Relaxed structures: Pnma ZrPtGe(100) on Pnma CaZrO3(001)

3 cells of ZrPtGe(100) on 2 of CaZrO3(001), with [001] along [010]; the film is strained by +4.1% and −3.4% in the plane and +0.1% along its normal. The learned potential PET-MAD placed the film on the substrate, for up to three pairs of terminations. DFT then relaxed up to 6 Å on each side of the interface, with the rest of the substrate held and the rest of the film rigid, and the same atoms of each slab alone.

The interface (28 Ca, 24 Ge, 84 O, 24 Pt and 52 Zr atoms), relaxed in r2SCAN+rVV10:
212
Lattice="0 7.9986 0 -11.5311 0 0 0 0 46.08" pbc="T T F"
O -9.502 0.068 7.111
O -3.737 0.068 7.111
O -9.501 3.935 7.113
O -3.736 3.935 7.113
O -5.988 6.001 7.301
O -0.222 6.001 7.301
Ca -8.358 6.002 7.619
Ca -2.593 6.002 7.619
Ca -8.416 2.001 7.833
Ca -2.65 2.001 7.833
O -6.036 2.001 7.9
O -0.271 2.001 7.9
Zr -11.254 4.067 7.939
Zr -5.488 4.067 7.939
Zr -11.253 7.933 7.938
Zr -5.488 7.933 7.938
O -7.439 4.366 9.041
O -1.674 4.366 9.041
O -7.438 7.634 9.042
O -1.673 7.634 9.042
O -10.501 4.343 9.744
O -4.735 4.343 9.744
O -10.501 7.654 9.743
O -4.735 7.654 9.743
O -8.932 2 10.066
O -3.167 2 10.066
Zr -8.607 0.001 10.672
Zr -2.842 0.001 10.672
Zr -8.607 3.998 10.673
Zr -2.842 3.998 10.673
Ca -6.085 5.999 10.656
Ca -0.319 5.999 10.656
Ca -11.206 2 10.83
Ca -5.441 2 10.83
O -8.41 5.999 11.285
O -2.644 5.999 11.285
O -6.944 0.486 11.828
O -1.178 0.486 11.828
O -6.945 3.514 11.828
O -1.179 3.514 11.828
O -9.799 0.454 12.392
O -4.034 0.454 12.392
O -9.799 3.545 12.392
O -4.034 3.545 12.392
O -11.292 5.999 12.891
O -5.527 5.999 12.891
Ca -8.346 2 13.414
Ca -2.581 2 13.414
Zr -5.766 0 13.489
Zr 0 0 13.489
Zr -5.766 3.999 13.489
Zr 0 3.999 13.489
Ca -8.95 5.999 13.564
Ca -3.185 5.999 13.564
O -6.004 2 14.086
O -0.239 2 14.086
O -7.497 4.454 14.585
O -1.732 4.454 14.585
O -7.497 7.544 14.585
O -1.732 7.544 14.585
O -10.38 4.454 15.178
O -4.615 4.454 15.178
O -10.38 7.544 15.178
O -4.615 7.544 15.178
O -8.887 2 15.677
O -3.122 2 15.677
Ca -6.067 5.999 16.2
Ca -0.302 5.999 16.2
Zr -8.648 0 16.275
Zr -2.883 0 16.275
Ca -11.229 2 16.35
Ca -5.464 2 16.35
Zr -8.648 3.999 16.275
Zr -2.883 3.999 16.275
O -8.409 5.999 16.872
O -2.644 5.999 16.872
O -6.916 0.454 17.371
O -1.151 0.454 17.371
O -6.916 3.545 17.371
O -1.151 3.545 17.371
O -9.799 0.454 17.964
O -4.034 0.454 17.964
O -9.799 3.545 17.964
O -4.034 3.545 17.964
O -11.292 5.999 18.463
O -5.527 5.999 18.463
Ca -8.346 2 18.986
Ca -2.581 2 18.986
Zr -5.766 0 19.061
Zr 0 0 19.061
Zr -5.766 3.999 19.061
Zr 0 3.999 19.061
Ca -8.95 5.999 19.136
Ca -3.185 5.999 19.136
O -6.004 2 19.658
O -0.239 2 19.658
O -7.497 4.454 20.157
O -1.732 4.454 20.157
O -7.497 7.544 20.157
O -1.732 7.544 20.157
O -10.382 4.488 20.722
O -4.627 4.522 20.708
O -10.409 7.59 20.774
O -4.662 7.564 20.795
O -8.876 1.977 21.231
O -3.155 1.975 21.242
Ca -6.148 6.008 21.645
Zr -2.856 0.024 21.834
Zr -8.69 3.967 21.824
Zr -2.913 3.995 21.814
Ca -0.244 6.021 21.83
Zr -8.647 0.019 21.854
Ca -11.309 1.851 21.923
Ca -5.548 1.933 22.049
O -8.508 5.987 22.303
O -2.615 5.979 22.251
O -1.184 3.549 22.889
O -7.025 3.548 23.018
O -6.971 0.304 23.137
O -1.186 0.273 23.083
O -4.226 3.538 23.382
O -9.866 0.41 23.538
O -9.917 3.447 23.452
O -4.025 0.224 23.645
O -11.364 5.874 24.361
Ca -2.279 6.391 24.385
Ca -8.18 1.988 24.473
Ca -9.129 6.213 24.451
Zr -0.048 3.841 24.591
Zr -5.742 4.239 24.633
Ca -3.223 2.041 24.742
O -6.899 6.056 24.896
Zr -5.618 7.719 24.903
O -4.397 5.865 24.995
Zr -11.358 0.469 25.093
O -5.743 1.922 25.157
O -1.037 2.128 25.377
O -1.763 4.643 25.851
O -1.239 7.401 26.029
O -7.578 3.726 26.068
Zr -3.705 5.363 26.945
Zr -0.075 5.835 26.908
Zr -7.407 5.732 27.012
Pt -9.492 7.836 27.025
Zr -5.743 2.747 27.214
Zr -9.247 3.03 27.357
Zr -1.52 2.965 27.367
Pt -5.449 7.59 27.747
Ge -7.552 0.936 28.342
Pt -1.688 7.759 28.33
Ge -3.646 1.278 28.386
Ge -11.148 1.201 28.537
Ge -9.481 5.509 28.69
Ge -5.557 5.171 28.888
Ge -1.761 5.255 28.979
Pt -3.656 3.615 29.424
Pt -11.28 3.709 29.424
Pt -7.548 3.743 29.466
Zr -11.284 6.833 30.237
Zr -7.505 6.778 30.19
Zr -3.684 6.9 30.2
Zr -5.613 1.655 30.45
Zr -9.352 1.704 30.554
Zr -1.729 1.664 30.556
Pt -9.413 4.819 31.438
Pt -5.547 4.854 31.441
Pt -1.721 4.837 31.459
Ge -11.326 3.269 31.993
Ge -7.468 3.282 32.006
Ge -3.655 3.253 31.983
Ge -9.393 7.317 32.118
Ge -5.576 7.336 32.116
Ge -1.723 7.31 32.13
Pt -11.326 0.823 32.761
Pt -7.483 0.823 32.761
Pt -3.639 0.823 32.761
Zr -11.327 5.693 33.528
Zr -7.483 5.693 33.528
Zr -3.64 5.693 33.528
Zr -9.405 2.841 33.94
Zr -5.561 2.841 33.94
Zr -1.718 2.841 33.94
Pt -9.402 7.691 34.695
Pt -5.559 7.691 34.695
Pt -1.715 7.691 34.695
Ge -11.326 1.216 35.337
Ge -7.483 1.216 35.337
Ge -3.639 1.216 35.337
Ge -9.405 5.236 35.436
Ge -5.562 5.236 35.436
Ge -1.718 5.236 35.436
Pt -11.325 3.695 36.083
Pt -7.481 3.695 36.083
Pt -3.638 3.695 36.083
Zr -11.327 6.755 36.91
Zr -7.484 6.755 36.91
Zr -3.64 6.755 36.91
Zr -9.402 1.801 37.324
Zr -5.558 1.801 37.324
Zr -1.715 1.801 37.324
Pt -9.407 4.75 37.93
Pt -5.563 4.75 37.93
Pt -1.719 4.75 37.93
Ge -11.327 3.383 38.815
Ge -7.483 3.383 38.815
Ge -3.639 3.383 38.815
Ge -9.403 7.155 38.932
Ge -5.56 7.155 38.932
Ge -1.716 7.155 38.932
Pt -11.324 0.793 39.003
Pt -7.48 0.793 39.003
Pt -3.637 0.793 39.003

The strained slab of Pnma ZrPtGe(100) alone (24 Ge, 24 Pt and 24 Zr atoms), relaxed in r2SCAN+rVV10:
72
Lattice="0 7.9986 0 -11.5311 0 0 0 0 25.6" pbc="T T F"
Zr -11.322 5.996 6.821
Zr -7.479 5.994 6.821
Zr -3.635 5.995 6.821
Zr -9.4 2.813 7.158
Zr -5.557 2.813 7.158
Zr -1.714 2.812 7.159
Pt -9.4 7.681 7.754
Pt -5.557 7.681 7.754
Pt -1.713 7.682 7.754
Ge -11.322 1.217 8.18
Ge -7.478 1.217 8.181
Ge -3.636 1.217 8.181
Ge -9.401 5.21 8.569
Ge -5.557 5.21 8.57
Ge -1.713 5.21 8.569
Pt -11.322 3.705 9.201
Pt -7.479 3.705 9.202
Pt -3.635 3.705 9.202
Zr -11.322 6.863 9.949
Zr -7.479 6.863 9.949
Zr -3.635 6.863 9.949
Zr -9.4 1.684 10.292
Zr -5.557 1.684 10.292
Zr -1.713 1.683 10.291
Pt -9.401 4.859 11.149
Pt -5.557 4.859 11.149
Pt -1.713 4.859 11.149
Ge -11.322 3.309 11.739
Ge -7.479 3.309 11.739
Ge -3.635 3.309 11.739
Ge -9.4 7.331 11.866
Ge -5.557 7.332 11.866
Ge -1.713 7.331 11.866
Pt -11.322 0.855 12.5
Pt -7.478 0.855 12.5
Pt -3.635 0.855 12.5
Zr -11.323 5.724 13.267
Zr -7.479 5.724 13.267
Zr -3.635 5.724 13.267
Zr -9.401 2.872 13.679
Zr -5.557 2.872 13.679
Zr -1.713 2.872 13.679
Pt -9.398 7.723 14.434
Pt -5.554 7.723 14.434
Pt -1.71 7.723 14.434
Ge -11.322 1.248 15.076
Ge -7.478 1.248 15.076
Ge -3.634 1.248 15.076
Ge -9.401 5.267 15.175
Ge -5.557 5.267 15.175
Ge -1.714 5.267 15.175
Pt -11.321 3.726 15.822
Pt -7.477 3.726 15.822
Pt -3.633 3.726 15.822
Zr -11.323 6.787 16.649
Zr -7.479 6.787 16.649
Zr -3.635 6.787 16.649
Zr -9.398 1.832 17.063
Zr -5.554 1.832 17.063
Zr -1.71 1.832 17.063
Pt -9.402 4.781 17.669
Pt -5.559 4.781 17.669
Pt -1.715 4.781 17.669
Ge -11.322 3.414 18.554
Ge -7.478 3.414 18.554
Ge -3.635 3.414 18.554
Pt -11.319 0.824 18.742
Pt -7.476 0.824 18.742
Pt -3.632 0.824 18.742
Ge -9.399 7.186 18.671
Ge -5.555 7.186 18.671
Ge -1.712 7.186 18.671

The interface (28 Ca, 24 Ge, 84 O, 24 Pt and 52 Zr atoms), relaxed in r2SCAN+rVV10:
212
Lattice="0 7.9986 0 -11.5311 0 0 0 0 46.08" pbc="T T F"
O -9.502 0.068 6.74
O -3.737 0.068 6.74
O -9.501 3.935 6.742
O -3.736 3.935 6.742
O -5.988 6.001 6.93
O -0.222 6.001 6.93
Ca -8.358 6.002 7.248
Ca -2.593 6.002 7.248
Ca -8.416 2.001 7.462
O -6.036 2.001 7.529
Ca -2.65 2.001 7.462
O -0.271 2.001 7.529
Zr -11.254 4.067 7.568
Zr -5.488 4.067 7.568
Zr -11.253 7.933 7.567
Zr -5.488 7.933 7.567
O -7.439 4.366 8.67
O -1.674 4.366 8.67
O -7.438 7.634 8.671
O -1.673 7.634 8.671
O -10.501 4.343 9.373
O -4.735 4.343 9.373
O -10.501 7.654 9.372
O -4.735 7.654 9.372
O -8.932 2 9.695
O -3.167 2 9.695
Zr -8.607 0.001 10.301
Zr -2.842 0.001 10.301
Zr -8.607 3.998 10.302
Zr -2.842 3.998 10.302
Ca -6.085 5.999 10.285
Ca -0.319 5.999 10.285
Ca -11.206 2 10.459
Ca -5.441 2 10.459
O -8.41 5.999 10.914
O -2.644 5.999 10.914
O -6.944 0.486 11.456
O -1.178 0.486 11.456
O -6.945 3.514 11.457
O -1.179 3.514 11.457
O -9.799 0.454 12.021
O -4.034 0.454 12.021
O -9.799 3.545 12.021
O -4.034 3.545 12.021
O -11.292 5.999 12.52
O -5.527 5.999 12.52
Ca -8.346 2 13.043
Ca -2.581 2 13.043
Zr -5.766 0 13.118
Zr 0 0 13.118
Zr -5.766 3.999 13.118
Zr 0 3.999 13.118
Ca -8.95 5.999 13.193
Ca -3.185 5.999 13.193
O -6.004 2 13.715
O -0.239 2 13.715
O -7.497 4.454 14.214
O -1.732 4.454 14.214
O -7.497 7.544 14.214
O -1.732 7.544 14.214
O -10.38 4.454 14.807
O -4.615 4.454 14.807
O -10.38 7.544 14.807
O -4.615 7.544 14.807
O -8.887 2 15.306
O -3.122 2 15.306
Ca -6.067 5.999 15.829
Ca -0.302 5.999 15.829
Zr -8.648 0 15.904
Zr -2.883 0 15.904
Zr -8.648 3.999 15.904
Zr -2.883 3.999 15.904
Ca -11.229 2 15.979
Ca -5.464 2 15.979
O -8.409 5.999 16.501
O -2.644 5.999 16.501
O -6.916 0.454 17
O -1.151 0.454 17
O -6.916 3.545 17
O -1.151 3.545 17
O -9.799 0.454 17.593
O -4.034 0.454 17.593
O -9.799 3.545 17.593
O -4.034 3.545 17.593
O -11.292 5.999 18.092
O -5.527 5.999 18.092
Ca -8.346 2 18.615
Ca -2.581 2 18.615
Zr -5.766 0 18.689
Zr 0 0 18.689
Zr -5.766 3.999 18.689
Zr 0 3.999 18.689
Ca -8.95 5.999 18.765
Ca -3.185 5.999 18.765
O -6.004 2 19.287
O -0.239 2 19.287
O -7.497 4.454 19.786
O -1.732 4.454 19.786
O -7.497 7.544 19.786
O -1.732 7.544 19.786
O -4.582 4.494 20.332
O -10.361 4.338 20.397
O -4.597 7.532 20.353
O -10.342 7.595 20.385
O -8.762 1.99 20.933
O -3.239 2.01 20.943
Ca -6.093 5.981 21.311
Ca -0.318 5.965 21.307
Ca -11.173 2.11 21.438
Zr -8.612 0.009 21.511
Zr -2.932 0.02 21.485
Zr -8.575 3.967 21.526
Zr -2.936 3.993 21.513
Ca -5.57 1.976 21.615
O -8.474 5.987 21.901
O -2.577 6.02 21.941
O -1.014 0.425 22.328
O -1.039 3.685 22.425
O -6.725 0.047 22.512
O -6.731 3.845 22.503
O -4.102 3.942 23.213
O -4.071 0.083 23.251
O -9.652 0.413 23.32
O -9.71 3.641 23.29
O -11.258 6.043 23.6
Zr -0.072 0.075 23.98
Ca -9.031 5.956 24.017
Ca -3.019 6.048 24.101
Zr -0.127 3.98 24.159
Zr -5.836 3.918 24.438
Zr -5.873 7.99 24.39
O -6.323 1.949 24.573
O -0.182 2.003 24.726
Ca -8.674 2.182 24.928
O -5.119 5.955 24.978
O -7.605 4.56 25.101
O -7.607 7.329 25.207
O -1.593 4.724 25.254
O -1.534 7.498 25.276
Ca -2.185 1.686 25.981
Zr -7.886 5.988 26.789
Zr -1.009 6.068 26.786
Zr -4.602 5.848 27.024
Ge -10.235 4.682 27.231
Ge -4.619 0.508 27.512
Pt -4.451 2.93 27.664
Pt -8.641 2.864 27.952
Pt -0.316 2.931 28.015
Ge -8.334 0.376 28.171
Ge -6.473 4.212 28.174
Ge -2.526 4.329 28.199
Ge -0.611 0.394 28.271
Pt -10.241 6.739 28.739
Pt -2.764 7.028 28.806
Pt -6.259 7 28.89
Zr -6.35 1.836 29.628
Zr -2.651 1.861 29.623
Zr -10.23 1.747 29.797
Zr -8.315 4.867 30.065
Zr -0.664 4.861 30.069
Zr -4.498 4.846 30.156
Pt -8.332 7.897 30.821
Pt -0.662 7.902 30.835
Pt -4.476 7.959 30.925
Ge -10.254 6.403 31.465
Ge -6.406 6.405 31.497
Ge -2.574 6.397 31.484
Ge -8.303 2.423 31.597
Ge -4.492 2.417 31.6
Ge -0.672 2.419 31.592
Pt -10.255 3.926 32.242
Pt -6.411 3.926 32.242
Pt -2.567 3.926 32.242
Zr -10.255 0.798 33.009
Zr -6.412 0.798 33.009
Zr -2.568 0.798 33.009
Zr -8.334 5.944 33.421
Zr -4.49 5.944 33.421
Zr -0.646 5.944 33.421
Pt -8.332 2.816 34.187
Pt -4.489 2.816 34.187
Pt -0.645 2.816 34.187
Ge -10.256 4.329 34.815
Ge -6.413 4.329 34.815
Ge -2.569 4.329 34.815
Ge -8.335 0.335 34.931
Ge -4.491 0.335 34.931
Ge -0.647 0.335 34.931
Pt -10.255 6.806 35.567
Pt -6.411 6.806 35.567
Pt -2.567 6.806 35.567
Zr -10.257 1.865 36.344
Zr -6.413 1.865 36.344
Zr -2.57 1.865 36.344
Zr -8.334 4.916 36.777
Zr -4.49 4.916 36.777
Zr -0.647 4.916 36.777
Pt -8.33 7.774 37.491
Pt -4.486 7.774 37.491
Pt -0.643 7.774 37.491
Ge -8.336 2.324 38.504
Ge -4.492 2.324 38.504
Ge -0.648 2.324 38.504
Pt -10.258 3.873 38.478
Pt -6.415 3.873 38.478
Pt -2.571 3.873 38.478
Ge -10.252 6.298 38.513
Ge -6.409 6.298 38.513
Ge -2.565 6.298 38.513
Zr -10.26 0.758 39.374
Zr -6.417 0.758 39.374
Zr -2.573 0.758 39.374

The strained slab of Pnma ZrPtGe(100) alone (24 Ge, 24 Pt and 24 Zr atoms), relaxed in r2SCAN+rVV10:
72
Lattice="0 7.9986 0 -11.5311 0 0 0 0 25.6" pbc="T T F"
Zr -8.29 5.923 6.643
Zr -4.446 5.923 6.645
Zr -0.602 5.922 6.644
Ge -8.288 0.402 7.485
Ge -4.444 0.401 7.494
Ge -0.6 0.401 7.489
Pt -8.289 2.818 7.512
Pt -4.445 2.818 7.514
Pt -0.601 2.818 7.513
Ge -10.211 4.361 7.589
Ge -6.367 4.361 7.587
Ge -2.523 4.36 7.586
Pt -10.209 6.93 8.45
Pt -6.369 6.929 8.451
Pt -2.521 6.928 8.45
Zr -10.21 1.815 9.249
Zr -6.368 1.815 9.249
Zr -2.522 1.816 9.249
Zr -8.289 4.805 9.683
Zr -4.445 4.805 9.682
Zr -0.601 4.805 9.683
Pt -8.289 7.905 10.441
Pt -4.445 7.905 10.439
Pt -0.601 7.905 10.44
Ge -10.211 6.388 11.068
Ge -6.367 6.388 11.068
Ge -2.523 6.389 11.068
Ge -8.289 2.383 11.179
Ge -4.445 2.382 11.178
Ge -0.601 2.382 11.178
Pt -10.21 3.902 11.825
Pt -6.366 3.902 11.825
Pt -2.523 3.902 11.825
Zr -10.211 0.773 12.592
Zr -6.367 0.773 12.592
Zr -2.523 0.773 12.592
Zr -8.289 5.919 13.004
Zr -4.445 5.919 13.004
Zr -0.601 5.919 13.004
Pt -8.288 2.791 13.77
Pt -4.444 2.791 13.77
Pt -0.6 2.791 13.77
Ge -10.212 4.304 14.398
Ge -6.368 4.304 14.398
Ge -2.524 4.304 14.398
Ge -8.29 0.311 14.514
Ge -4.446 0.311 14.514
Ge -0.603 0.311 14.514
Pt -10.21 6.782 15.15
Pt -6.366 6.782 15.15
Pt -2.522 6.782 15.15
Zr -10.212 1.84 15.927
Zr -6.368 1.84 15.927
Zr -2.525 1.84 15.927
Zr -8.289 4.891 16.36
Zr -4.446 4.891 16.36
Zr -0.602 4.891 16.36
Pt -8.285 7.75 17.074
Pt -4.441 7.75 17.074
Pt -0.598 7.75 17.074
Ge -8.291 2.299 18.087
Ge -4.447 2.299 18.087
Ge -0.604 2.299 18.087
Pt -10.213 3.849 18.061
Pt -6.37 3.849 18.061
Pt -2.526 3.849 18.061
Ge -10.207 6.273 18.096
Ge -6.364 6.273 18.096
Ge -2.52 6.273 18.096
Zr -10.216 0.733 18.957
Zr -6.372 0.733 18.957
Zr -2.528 0.733 18.957

The interface (28 Ca, 24 Ge, 84 O, 24 Pt and 52 Zr atoms), relaxed in r2SCAN+rVV10:
212
Lattice="0 7.9986 0 -11.5311 0 0 0 0 46.08" pbc="T T F"
O -9.502 0.068 7.011
O -3.737 0.068 7.011
O -9.501 3.935 7.013
O -3.736 3.935 7.013
O -5.988 6.001 7.201
O -0.222 6.001 7.201
Ca -8.358 6.002 7.519
Ca -2.593 6.002 7.519
Ca -8.416 2.001 7.733
Ca -2.65 2.001 7.733
O -6.036 2.001 7.8
O -0.271 2.001 7.8
Zr -11.254 4.067 7.839
Zr -5.488 4.067 7.839
Zr -11.253 7.933 7.838
Zr -5.488 7.933 7.838
O -7.439 4.366 8.941
O -1.674 4.366 8.941
O -7.438 7.634 8.942
O -1.673 7.634 8.942
O -10.501 4.343 9.644
O -4.735 4.343 9.644
O -10.501 7.654 9.643
O -4.735 7.654 9.643
O -8.932 2 9.966
O -3.167 2 9.966
Zr -8.607 0.001 10.572
Zr -2.842 0.001 10.572
Zr -8.607 3.998 10.573
Zr -2.842 3.998 10.573
Ca -6.085 5.999 10.556
Ca -0.319 5.999 10.556
Ca -11.206 2 10.73
Ca -5.441 2 10.73
O -8.41 5.999 11.185
O -2.644 5.999 11.185
O -6.944 0.486 11.727
O -1.178 0.486 11.727
O -6.945 3.514 11.728
O -1.179 3.514 11.728
O -9.799 0.454 12.292
O -4.034 0.454 12.292
O -9.799 3.545 12.292
O -4.034 3.545 12.292
O -11.292 5.999 12.791
O -5.527 5.999 12.791
Ca -8.346 2 13.314
Ca -2.581 2 13.314
Zr -5.766 0 13.389
Zr 0 0 13.389
Zr -5.766 3.999 13.389
Zr 0 3.999 13.389
Ca -8.95 5.999 13.464
Ca -3.185 5.999 13.464
O -6.004 2 13.986
O -0.239 2 13.986
O -7.497 4.454 14.485
O -1.732 4.454 14.485
O -7.497 7.544 14.485
O -1.732 7.544 14.485
O -10.38 4.454 15.078
O -4.615 4.454 15.078
O -10.38 7.544 15.078
O -4.615 7.544 15.078
O -8.887 2 15.577
O -3.122 2 15.577
Ca -6.067 5.999 16.1
Ca -0.302 5.999 16.1
Zr -8.648 0 16.175
Zr -2.883 0 16.175
Ca -11.229 2 16.25
Ca -5.464 2 16.25
Zr -8.648 3.999 16.175
Zr -2.883 3.999 16.175
O -8.409 5.999 16.772
O -2.644 5.999 16.772
O -6.916 0.454 17.271
O -1.151 0.454 17.271
O -6.916 3.545 17.271
O -1.151 3.545 17.271
O -9.799 0.454 17.864
O -4.034 0.454 17.864
O -9.799 3.545 17.864
O -4.034 3.545 17.864
O -11.292 5.999 18.363
O -5.527 5.999 18.363
Ca -8.346 2 18.886
Ca -2.581 2 18.886
Zr -5.766 0 18.96
Zr 0 0 18.96
Zr -5.766 3.999 18.96
Zr 0 3.999 18.96
Ca -8.95 5.999 19.035
Ca -3.185 5.999 19.035
O -6.004 2 19.558
O -0.239 2 19.558
O -7.497 4.454 20.057
O -1.732 4.454 20.057
O -7.497 7.544 20.057
O -1.732 7.544 20.057
O -4.58 4.447 20.637
O -10.358 4.467 20.644
O -4.57 7.519 20.631
O -10.367 7.552 20.654
O -8.861 1.985 21.16
O -3.073 2.012 21.183
Ca -6.087 5.983 21.658
Ca -0.279 6.01 21.708
Zr -8.667 7.995 21.75
Zr -2.883 7.984 21.744
Ca -11.212 1.97 21.831
Ca -5.438 2.069 21.819
Zr -8.641 4.005 21.758
Zr -2.878 4.024 21.751
O -8.461 6.002 22.353
O -2.637 6.006 22.376
O -6.757 0.252 22.642
O -6.753 3.805 22.623
O -0.996 0.235 22.704
O -1.029 3.678 22.758
O -3.977 0.579 23.425
O -9.747 3.39 23.41
O -3.993 3.671 23.509
O -9.727 0.338 23.567
O -5.439 6.041 24.005
O -11.152 5.971 24.124
Zr -5.757 0.056 24.321
Zr -11.441 3.94 24.421
Zr -5.927 4.033 24.465
Zr -0.197 7.965 24.524
O -6.144 2.053 24.64
Ca -2.67 2.107 24.617
Ca -3.166 5.8 24.644
Ca -8.872 6.307 24.619
O -0.288 1.944 24.781
Ca -8.537 1.907 24.857
O -7.814 4.415 25.292
O -2.073 7.715 25.357
O -1.656 4.339 25.476
O -7.401 7.779 25.497
Ge -8.477 4.244 27.051
Ge -4.739 4.222 27.145
Pt -10.534 2.799 27.162
Ge -1.115 4.235 27.246
Ge -2.715 7.884 27.183
Ge -6.798 7.838 27.319
Pt -2.95 2.432 27.443
Pt -6.673 2.494 27.413
Ge -10.515 7.922 27.405
Pt -4.716 6.625 28.074
Pt -8.609 6.44 28.288
Pt -0.953 6.519 28.323
Zr -4.791 1.304 28.867
Zr -8.626 1.436 28.864
Zr -0.926 1.43 28.881
Zr -10.554 4.521 29.213
Zr -6.633 4.552 29.272
Zr -2.957 4.587 29.326
Pt -10.532 7.562 30.15
Pt -6.738 7.571 30.191
Pt -2.869 7.576 30.192
Ge -10.555 2.056 30.837
Ge -2.855 2.071 30.835
Ge -8.634 6.003 30.798
Ge -0.939 6.029 30.8
Ge -4.8 6.089 30.763
Ge -6.707 2.06 30.863
Pt -8.638 3.557 31.391
Pt -4.785 3.584 31.438
Pt -0.929 3.582 31.411
Zr -8.631 0.43 32.274
Zr -4.787 0.43 32.274
Zr -0.944 0.43 32.274
Zr -10.553 5.575 32.686
Zr -6.709 5.575 32.686
Zr -2.866 5.575 32.686
Pt -10.552 2.448 33.452
Pt -6.708 2.448 33.452
Pt -2.865 2.448 33.452
Ge -8.631 3.984 34.096
Ge -4.787 3.984 34.096
Ge -0.943 3.984 34.096
Ge -10.554 7.983 34.204
Ge -6.71 7.983 34.204
Ge -2.866 7.983 34.204
Pt -8.629 6.442 34.751
Pt -4.786 6.442 34.751
Pt -0.942 6.442 34.751
Zr -8.635 1.623 35.706
Zr -4.791 1.623 35.706
Zr -0.948 1.623 35.706
Zr -10.553 4.409 36.014
Zr -6.709 4.409 36.014
Zr -2.866 4.409 36.014
Pt -10.556 7.669 36.76
Pt -6.713 7.669 36.76
Pt -2.869 7.669 36.76
Ge -8.636 6.074 37.263
Ge -4.792 6.074 37.263
Ge -0.948 6.074 37.263
Ge -10.554 2.115 37.906
Ge -6.711 2.115 37.906
Ge -2.867 2.115 37.906
Pt -8.63 3.692 38.166
Pt -4.786 3.692 38.166
Pt -0.943 3.692 38.166
Zr -8.636 0.355 38.814
Zr -4.792 0.355 38.814
Zr -0.948 0.355 38.814
Zr -10.558 5.564 39.099
Zr -6.714 5.564 39.099
Zr -2.87 5.564 39.099

The strained slab of Pnma ZrPtGe(100) alone (24 Ge, 24 Pt and 24 Zr atoms), relaxed in r2SCAN+rVV10:
72
Lattice="0 7.9986 0 -11.5311 0 0 0 0 25.6" pbc="T T F"
Pt -10.556 2.406 6.819
Pt -6.712 2.406 6.819
Pt -2.869 2.406 6.819
Ge -8.634 4.092 6.948
Ge -4.791 4.092 6.947
Ge -0.947 4.091 6.947
Ge -10.556 7.858 7.19
Ge -6.713 7.858 7.19
Ge -2.869 7.858 7.19
Pt -8.635 6.479 7.939
Pt -4.791 6.479 7.939
Pt -0.947 6.479 7.939
Zr -8.635 1.584 8.593
Zr -4.791 1.584 8.593
Zr -0.947 1.584 8.592
Zr -10.556 4.429 8.999
Zr -6.713 4.429 8.999
Zr -2.869 4.429 8.999
Pt -10.556 7.604 9.859
Pt -6.713 7.604 9.86
Pt -2.869 7.604 9.86
Ge -8.634 6.036 10.449
Ge -4.791 6.036 10.449
Ge -0.947 6.037 10.449
Ge -10.556 2.061 10.56
Ge -6.713 2.061 10.561
Ge -2.869 2.061 10.56
Pt -8.634 3.59 11.211
Pt -4.79 3.59 11.211
Pt -0.947 3.59 11.211
Zr -8.635 0.433 11.971
Zr -4.791 0.433 11.971
Zr -0.947 0.433 11.971
Zr -10.556 5.58 12.382
Zr -6.713 5.58 12.382
Zr -2.869 5.58 12.382
Pt -10.555 2.451 13.149
Pt -6.712 2.451 13.149
Pt -2.868 2.451 13.149
Ge -8.634 3.988 13.792
Ge -4.79 3.988 13.792
Ge -0.947 3.988 13.792
Ge -10.557 7.987 13.9
Ge -6.713 7.987 13.9
Ge -2.87 7.987 13.9
Pt -8.633 6.446 14.447
Pt -4.789 6.446 14.447
Pt -0.945 6.446 14.447
Zr -8.639 1.627 15.402
Zr -4.795 1.627 15.402
Zr -0.951 1.627 15.402
Zr -10.556 4.413 15.71
Zr -6.713 4.413 15.71
Zr -2.869 4.413 15.71
Pt -10.56 7.673 16.456
Pt -6.716 7.673 16.456
Pt -2.872 7.673 16.456
Ge -8.639 6.078 16.959
Ge -4.796 6.078 16.959
Ge -0.952 6.078 16.959
Ge -10.558 2.119 17.602
Ge -6.714 2.119 17.602
Ge -2.87 2.119 17.602
Pt -8.633 3.696 17.862
Pt -4.79 3.696 17.862
Pt -0.946 3.696 17.862
Zr -8.639 0.359 18.511
Zr -4.796 0.359 18.511
Zr -0.952 0.359 18.511
Zr -10.561 5.568 18.795
Zr -6.717 5.568 18.795
Zr -2.874 5.568 18.795
